Relaxed surfaces of Zr3MnNbMoGe3 (P212121)

Miller indices refer to the conventional cell with roughly a = 6.8 Å, b = 11.2 Å, c = 8.4 Å. A slab's termination, or an adsorbate's site, needn't be the most stable one. Unless it was free, the lattice is the bulk crystal's, which may come from another functional.

A (101) slab (24 Ge, 8 Mn, 8 Mo, 8 Nb and 24 Zr atoms), relaxed in r2SCAN:
72
Lattice="11.0209 0 0 0 10.8622 0 0 0 24.491" pbc="T T F"
Ge 8.323 8.272 7.435
Ge 0.881 8.326 7.505
Ge 4.543 8.197 7.553
Zr 6.458 6.261 7.735
Zr 2.698 6.207 7.758
Zr 10.117 6.229 7.773
Zr 8.244 0.234 8.143
Zr 4.521 0.229 8.216
Zr 1.05 0.26 8.199
Mn 6.447 2.737 8.419
Nb 10.031 2.632 8.508
Mo 2.829 2.646 8.611
Ge 0.919 4.44 8.894
Ge 8.269 4.529 8.877
Ge 4.601 4.591 8.884
Mo 2.771 9.017 9.226
Nb 6.459 8.978 9.178
Mn 10.036 8.985 9.17
Mo 8.299 7.013 9.929
Nb 0.925 7.002 9.951
Mn 4.513 7.051 10.024
Ge 6.443 0.602 10.212
Ge 10.141 0.558 10.187
Ge 2.725 0.599 10.292
Nb 4.576 2.409 10.517
Mo 8.297 2.378 10.491
Mn 0.931 2.366 10.556
Zr 6.471 4.886 11.031
Zr 2.732 4.87 11.1
Zr 10.085 4.866 11.079
Ge 10.092 7.741 11.646
Ge 6.426 7.763 11.628
Zr 0.922 9.892 11.609
Zr 4.569 9.895 11.591
Zr 8.284 9.9 11.553
Ge 2.746 7.789 11.68
Ge 8.256 3.721 12.811
Ge 4.582 3.768 12.845
Zr 2.773 1.61 12.938
Zr 6.432 1.617 12.882
Zr 10.08 1.615 12.9
Ge 0.916 3.746 12.863
Zr 4.575 6.643 13.412
Zr 8.242 6.64 13.391
Zr 0.961 6.624 13.46
Mn 6.442 9.143 13.935
Mo 2.786 9.132 14
Nb 10.086 9.101 13.974
Ge 8.235 0.048 14.199
Ge 0.932 0.045 14.279
Ge 4.631 0.09 14.304
Nb 6.435 4.507 14.54
Mn 10.024 4.459 14.467
Mo 2.788 4.496 14.562
Nb 0.949 2.531 15.313
Mn 4.525 2.525 15.321
Mo 8.282 2.493 15.265
Ge 10.111 6.918 15.607
Ge 2.759 6.98 15.614
Ge 6.429 7.07 15.597
Mo 8.339 8.864 15.88
Nb 4.521 8.878 15.983
Mn 0.937 8.773 16.071
Zr 2.734 0.413 16.348
Zr 6.561 0.388 16.292
Zr 10.031 0.418 16.275
Zr 4.607 5.281 16.718
Zr 8.209 5.302 16.733
Zr 0.948 5.249 16.755
Ge 10.054 3.312 16.938
Ge 6.391 3.183 16.986
Ge 2.813 3.237 17.056
